Relaxed surfaces of IrTe2 (P-3m1)

Miller indices refer to the conventional cell with roughly a = 3.9 Å, c = 5.5 Å. A slab's termination, or an adsorbate's site, needn't be the most stable one. Unless it was free, the lattice is the bulk crystal's, which may come from another functional.

A (0001) slab with H added as an adsorbate (HIr6Te12), relaxed in r2SCAN with the first 9 atoms held:
19
Lattice="0 6.8332 0 -5.9177 3.4166 0 0 0 22.4821" pbc="T T F"
Te -1.973 1.139 5.847
Te -3.945 4.555 5.847
Te 0 4.555 5.847
Ir 0 0 7.244
Ir -1.973 3.417 7.244
Ir -3.945 6.833 7.244
Te -3.945 2.278 8.614
Te 0 2.278 8.614
Te -1.973 5.694 8.614
Te -3.993 4.529 11.447
Te -0.002 4.608 11.447
Te -1.929 7.946 11.447
Ir -1.975 3.416 12.748
Ir -3.947 6.834 12.748
Ir -0.003 6.834 13.04
Te -0.002 2.423 14.212
Te -2.101 5.621 14.211
Te -3.822 9.039 14.212
H -0.004 6.831 14.607

A (0001) slab with H added as an adsorbate (HIr6Te12), relaxed in r2SCAN with the first 9 atoms held:
19
Lattice="0 6.8332 0 -5.9177 3.4166 0 0 0 22.4821" pbc="T T F"
Te -1.973 1.139 5.847
Te -3.945 4.555 5.847
Te 0 4.555 5.847
Ir 0 0 7.244
Ir -1.973 3.417 7.244
Ir -3.945 6.833 7.244
Te -3.945 2.278 8.614
Te 0 2.278 8.614
Te -1.973 5.694 8.614
Te -3.934 4.549 11.439
Te 0 4.568 11.439
Te -1.984 7.966 11.439
Ir -2.022 3.445 12.835
Ir 0 6.777 12.835
Ir -3.896 6.862 12.835
Te 0 2.278 14.035
Te -3.945 2.278 14.254
Te -1.973 5.694 14.254
H 0 2.278 15.737
